Relaxed surfaces of Mg3B2N4 (Ccce)

Miller indices refer to the conventional cell with roughly a = 9.1 Å, b = 5.3 Å, c = 10.7 Å. A slab's termination, or an adsorbate's site, needn't be the most stable one. Unless it was free, the lattice is the bulk crystal's, which may come from another functional.

A (012) slab (24 B, 36 Mg and 48 N atoms), relaxed in r2SCAN:
108
Lattice="9.207 0 0 0 15.0201 0 0 0 24.1983" pbc="T T F"
N 0.995 5.071 7.154
N 3.608 12.581 7.154
Mg 4.478 2.989 7.282
B 2.322 4.929 7.287
Mg 0.125 10.499 7.282
B 2.281 12.439 7.287
B 2.403 1.317 7.514
N 1.112 1.537 7.515
N 3.612 4.706 7.497
B 2.201 8.827 7.514
N 3.492 9.047 7.515
N 0.991 12.216 7.497
N 3.75 1.149 7.584
Mg 0.19 6.766 7.602
N 0.854 8.659 7.584
Mg 4.414 14.276 7.602
Mg 0.344 3.34 7.818
Mg 4.26 10.85 7.818
N 5.656 3.087 8.968
N 8.155 10.597 8.968
Mg 0.048 0.86 9.057
Mg 4.555 8.37 9.057
B 6.971 2.938 9.156
N 8.21 6.967 9.234
B 6.84 10.448 9.156
N 5.6 14.477 9.234
N 8.278 2.744 9.325
Mg 4.6 4.91 9.254
N 5.533 10.254 9.325
Mg 0.003 12.42 9.254
B 6.895 6.81 9.398
B 6.916 14.32 9.398
Mg 4.689 1.337 9.513
Mg 9.121 8.847 9.513
N 5.589 6.69 9.6
N 8.222 14.2 9.6
Mg 9.202 6.353 10.928
Mg 4.608 13.863 10.928
N 1.007 1.023 10.957
N 3.596 8.533 10.957
B 2.327 0.88 11.078
N 3.621 4.97 11.095
B 2.277 8.39 11.078
N 0.983 12.48 11.095
N 3.648 0.699 11.176
Mg 0.015 2.816 11.182
B 2.309 4.782 11.24
N 0.955 8.209 11.176
Mg 4.589 10.326 11.182
B 2.294 12.292 11.24
N 0.995 4.629 11.425
Mg 4.59 6.81 11.436
N 3.609 12.139 11.425
Mg 0.014 14.32 11.436
Mg 4.617 4.319 12.762
N 8.212 6.5 12.773
Mg 9.193 11.829 12.762
N 5.598 14.01 12.773
Mg 4.618 0.803 13.016
N 8.252 2.92 13.023
B 6.898 6.347 12.958
Mg 9.192 8.313 13.016
N 5.559 10.43 13.023
B 6.913 13.857 12.958
B 6.93 2.739 13.12
N 5.586 6.159 13.103
B 6.88 10.249 13.12
N 8.224 13.669 13.103
N 5.611 2.596 13.241
N 8.2 10.106 13.241
Mg 0.005 4.776 13.27
Mg 4.599 12.286 13.27
N 3.618 4.439 14.598
N 0.985 11.949 14.598
Mg 0.086 2.282 14.686
Mg 4.518 9.792 14.686
B 2.312 4.319 14.8
B 2.291 11.829 14.8
N 3.674 0.875 14.874
Mg 4.607 6.219 14.945
N 0.929 8.385 14.874
Mg 9.204 13.729 14.945
B 2.367 0.681 15.042
N 0.997 4.162 14.964
B 2.236 8.191 15.042
N 3.607 11.672 14.964
Mg 4.652 2.759 15.142
Mg 9.159 10.269 15.142
N 1.052 0.532 15.23
N 3.551 8.042 15.23
Mg 4.947 0.279 16.38
Mg 8.863 7.789 16.38
N 8.353 2.47 16.614
Mg 9.017 4.364 16.597
N 5.457 9.98 16.614
Mg 4.793 11.874 16.597
N 5.715 2.082 16.684
B 7.006 2.302 16.684
N 5.595 6.423 16.701
N 8.095 9.592 16.684
B 6.804 9.812 16.684
N 8.216 13.933 16.701
Mg 9.082 0.63 16.916
B 6.885 6.201 16.911
Mg 4.729 8.14 16.916
B 6.926 13.711 16.911
N 8.212 6.059 17.044
N 5.599 13.569 17.044

A (225) slab (28 B, 42 Mg and 56 N atoms), relaxed in r2SCAN with the first 52 atoms held:
126
Lattice="5.3688 0 0 1.8915 31.2264 0 0 0 26.0331" pbc="T T F"
B 2.05 30.042 11.008
Mg 3.63 20.802 11.156
N 5.352 2.799 11.279
Mg 2.209 24.039 11.289
N 2.466 26.092 11.388
Mg 6.156 27.276 11.423
N 3.93 6.069 11.451
B 4.106 2.422 11.571
N 6.413 29.363 11.56
B 2.684 5.724 11.779
N 2.269 10.01 11.79
N 2.86 2.077 11.899
Mg 2.526 12.097 11.928
N 0.847 13.281 11.963
N 1.439 5.347 12.071
Mg 1.104 15.334 12.061
Mg 5.052 18.571 12.195
B 1.263 9.33 12.343
B 5.21 12.632 12.551
Mg 1.421 3.391 12.699
Mg 5.369 6.629 12.833
N 5.035 16.615 12.822
N 5.626 8.682 12.931
Mg 3.947 9.866 12.966
N 3.613 19.886 12.995
N 4.204 11.953 13.104
B 3.789 16.239 13.114
B 2.367 19.54 13.323
N 1.952 23.826 13.334
N 2.543 15.893 13.443
Mg 2.209 25.913 13.471
N 5.899 27.097 13.506
N 6.49 19.164 13.615
Mg 6.156 29.15 13.605
Mg 2.843 1.161 13.738
B 6.315 23.147 13.886
B 4.893 26.448 14.095
Mg 1.104 17.208 14.243
Mg 5.052 20.445 14.376
N 4.717 30.431 14.366
N 1.404 2.476 14.538
N 5.309 22.498 14.475
Mg 3.63 23.682 14.51
N 3.887 25.769 14.647
B 3.472 30.055 14.658
B 0.159 2.13 14.866
N 5.112 6.416 14.877
Mg 5.369 8.503 15.015
N 3.69 9.687 15.05
N 2.226 29.709 14.986
Mg 3.947 11.74 15.148
N 4.282 1.754 15.158
N 6.918 30.96 7.263
N 3.652 2.999 7.387
Mg 5.138 1.7 7.466
B 5.907 30.256 7.711
Mg 3.837 4.889 7.774
Mg 2.377 8.335 7.772
B 2.595 2.374 7.899
N 2.486 6.332 8.146
N 4.87 29.573 8.25
Mg 4.667 27.617 8.275
Mg 3.24 30.823 8.328
N 1.563 1.709 8.427
N 1.04 9.559 8.412
B 1.239 5.966 8.467
B 5.149 9.287 8.65
N 5.369 5.642 8.826
N 4.77 13.584 8.766
N 3.88 8.933 8.923
N 3.348 16.819 8.89
Mg 4.845 15.522 8.994
Mg 3.516 18.697 9.248
B 3.759 12.91 9.277
Mg 2.067 22.152 9.293
B 2.288 16.219 9.437
Mg 3.986 7.053 9.661
Mg 2.45 10.266 9.733
N 2.159 20.151 9.653
N 2.734 12.265 9.857
Mg 1.069 13.414 9.854
N 6.127 23.42 9.946
N 1.252 15.593 9.996
B 6.278 19.781 9.969
B 4.873 23.096 10.18
N 4.488 27.38 10.228
N 5.039 19.463 10.324
N 3.605 22.72 10.432
Mg 4.726 29.507 10.404
N 3.065 30.688 10.428
Mg 1.415 1.51 10.514
Mg 5.369 4.758 10.702
B 3.475 26.708 10.8
Mg 2.47 14.917 15.252
B 4.086 5.733 15.395
B 2.672 9.015 15.61
Mg 2.924 3.168 15.693
Mg 6.158 30.997 15.77
N 3.041 5.086 15.904
Mg 1.536 6.38 15.897
N 2.533 13.037 15.968
N 1.667 8.32 16.101
N 1.069 16.284 16.077
B 1.26 12.689 16.232
B 5.197 15.969 16.439
N 4.864 20.187 16.422
N 5.368 12.425 16.463
N 3.374 23.515 16.547
Mg 5.049 22.38 16.61
Mg 3.648 25.545 16.714
N 3.948 15.613 16.762
B 3.822 19.545 16.954
B 2.36 22.861 17.137
Mg 2.258 28.983 17.111
Mg 4.029 13.612 17.154
Mg 2.586 17.044 17.169
Mg 1.268 20.24 17.434
N 2.757 18.934 17.473
N 2.27 26.889 17.542
N 6.123 30.257 17.58
N 1.363 22.174 17.657
B 6.38 26.474 17.768
N 5.133 26.102 17.978
B 4.968 29.81 18.043
N 3.806 29.286 18.415
Mg 3.837 27.356 18.739

A (113) slab (16 B, 24 Mg and 32 N atoms), relaxed in r2SCAN with the first 29 atoms held:
72
Lattice="5.3688 0 0 2.2087 17.4784 0 0 0 25.6709" pbc="T T F"
Mg 1.421 1.035 10.657
Mg 2.526 9.774 10.657
N 2.783 11.81 10.937
B 2.367 15.779 10.907
Mg 5.369 4.247 11.076
Mg 6.473 12.987 11.076
N 6.73 15.053 11.397
N 5.352 2.244 11.529
B 4.106 1.843 11.786
N 3.93 5.486 11.989
N 2.86 1.47 12.083
B 2.684 5.113 12.286
N 1.439 4.712 12.543
N 2.269 9.382 12.675
Mg 1.421 2.709 12.996
Mg 2.526 11.448 12.996
N 6.216 12.624 13.135
B 1.263 8.656 13.165
Mg 5.369 5.921 13.415
Mg 6.473 14.661 13.415
N 5.626 7.958 13.694
B 5.21 11.926 13.664
Mg 2.843 0.395 13.834
Mg 3.947 9.134 13.834
N 4.204 11.2 14.155
N 5.035 15.87 14.286
B 3.789 15.469 14.544
N 1.404 1.634 14.747
N 2.543 15.096 14.84
N 7.229 17.037 7.266
Mg 5.132 1.494 7.647
B 6.22 16.292 7.647
N 3.653 2.807 7.681
Mg 4.983 13.607 7.968
B 2.593 2.137 8.131
N 5.184 15.561 8.12
Mg 3.84 4.659 8.207
Mg 3.554 16.797 8.311
Mg 2.427 8.091 8.494
N 1.563 1.425 8.594
N 2.498 6.075 8.712
B 1.248 5.682 8.992
N 6.471 9.286 9.239
N 5.377 5.326 9.312
B 5.216 8.961 9.457
N 3.949 8.574 9.692
N 4.804 13.199 9.895
Mg 3.998 6.632 10.303
Mg 5.041 15.299 10.261
B 3.791 12.478 10.405
N 3.38 16.478 10.388
B 5.522 1.284 15.038
N 4.268 0.909 15.277
N 5.172 5.484 15.422
Mg 6.483 16.337 15.726
Mg 5.356 7.632 15.815
N 3.689 8.788 15.846
B 4.13 4.787 15.887
Mg 2.911 2.243 15.958
Mg 3.961 10.793 16.196
N 3.069 4.127 16.344
Mg 1.577 5.423 16.443
B 2.676 8.077 16.369
N 1.682 7.339 16.818
Mg 2.571 14.193 16.886
N 2.583 12.068 17.136
B 6.694 11.636 17.324
N 5.445 11.25 17.499
N 6.444 15.435 17.462
B 5.289 14.942 17.88
N 4.129 14.38 18.198
Mg 4.15 12.429 18.372

A (025) slab (28 B, 42 Mg and 56 N atoms), relaxed in r2SCAN with the first 47 atoms held:
126
Lattice="9.207 0 0 4.6035 17.1548 0 0 0 25.6462" pbc="T T F"
B 6.905 14.642 10.735
N 3.615 1.254 10.799
N 5.592 14.468 10.893
B 2.302 1.081 10.957
N 0.989 0.879 11.076
Mg 9.207 16.636 11.114
Mg 4.604 3.017 11.256
N 10.196 5.154 11.436
Mg 4.604 6.552 11.397
B 2.302 4.952 11.555
N 10.196 8.72 11.619
N 3.615 4.779 11.712
B 2.302 8.546 11.776
Mg 9.207 6.946 11.933
N 3.615 8.344 11.895
Mg 9.207 10.482 12.075
Mg 9.207 14.017 12.216
N 3.615 12.619 12.255
B 11.509 12.417 12.374
N 12.822 16.185 12.438
N 10.196 12.244 12.531
B 11.509 16.011 12.595
N 10.196 15.81 12.714
Mg 4.604 14.412 12.752
Mg 9.207 0.792 12.894
Mg 9.207 4.327 13.036
N 5.592 2.93 13.074
B 6.905 2.728 13.193
N 5.592 6.495 13.257
N 8.218 2.554 13.35
B 6.905 6.322 13.414
N 8.218 6.12 13.533
Mg 4.604 4.722 13.571
Mg 4.604 8.257 13.713
N 8.218 10.395 13.893
Mg 4.604 11.793 13.855
B 6.905 10.193 14.012
N 8.218 13.961 14.076
N 5.592 10.02 14.169
B 6.905 13.787 14.233
Mg 9.207 12.187 14.391
N 5.592 13.585 14.352
Mg 9.207 15.723 14.532
N 0.989 0.705 14.712
Mg 4.604 2.103 14.674
B 2.302 0.503 14.831
N 10.196 4.271 14.895
Mg 13.761 17.108 7.272
B 2.229 1.854 7.424
N 3.516 2.081 7.423
Mg 9.352 3.562 7.421
N 0.879 1.672 7.501
N 3.638 5.665 7.47
B 2.315 5.492 7.61
N 10.24 5.224 7.819
Mg 4.28 3.867 7.936
Mg 4.401 7.314 8.152
Mg 4.465 11.045 8.247
N 3.717 9.192 8.346
B 11.58 9.377 8.265
N 10.291 9.609 8.26
N 10.226 13.158 8.302
B 11.554 13 8.417
N 3.644 12.775 8.592
Mg 9.542 11.368 8.785
Mg 4.563 1.291 8.936
Mg 9.435 14.775 8.992
N 12.805 17.025 8.996
N 8.179 3.471 9.089
B 11.485 16.823 9.087
B 6.859 3.312 9.239
N 10.173 16.661 9.21
N 5.549 3.107 9.361
Mg 9.161 1.714 9.525
Mg 9.237 5.279 9.593
Mg 9.237 8.765 9.739
N 5.593 7.349 9.783
B 6.911 7.162 9.908
N 5.629 10.961 9.926
N 8.22 7.011 10.067
B 6.95 10.81 10.076
N 8.262 10.619 10.2
Mg 4.658 9.171 10.308
Mg 4.585 12.736 10.417
N 8.22 14.84 10.591
Mg 4.607 16.232 10.634
N 3.625 0.326 14.944
B 2.299 4.114 15.042
Mg 9.207 2.491 15.229
N 3.615 3.927 15.153
Mg 9.178 5.979 15.407
Mg 9.239 9.559 15.512
N 3.634 8.151 15.553
B 2.325 7.942 15.698
N 3.593 11.736 15.659
B 11.497 11.572 15.844
N 10.217 7.775 15.867
N 10.185 11.371 15.984
Mg 4.609 9.997 16.058
Mg 4.602 13.479 16.196
N 10.196 15.596 16.346
Mg 9.201 0.016 16.548
N 5.505 2.106 16.542
B 11.51 15.417 16.523
B 6.842 1.917 16.638
N 8.125 1.689 16.661
N 12.817 15.251 16.727
Mg 4.773 3.931 16.838
Mg 4.638 0.3 16.85
Mg 4.884 7.389 17.016
N 8.15 6.028 17.137
B 6.864 5.764 17.329
N 5.541 5.597 17.449
N 8.295 9.558 17.433
N 5.661 9.145 17.513
B 6.949 9.376 17.513
Mg 9.027 7.694 17.558
Mg 9.009 11.423 17.642
N 5.628 13.357 17.931
Mg 9.021 14.868 17.885
B 6.93 13.198 18.12
N 5.692 16.816 18.228
N 8.262 13.093 18.255
Mg 4.819 15.078 18.389
N 8.332 16.649 18.428
B 7.011 16.768 18.383
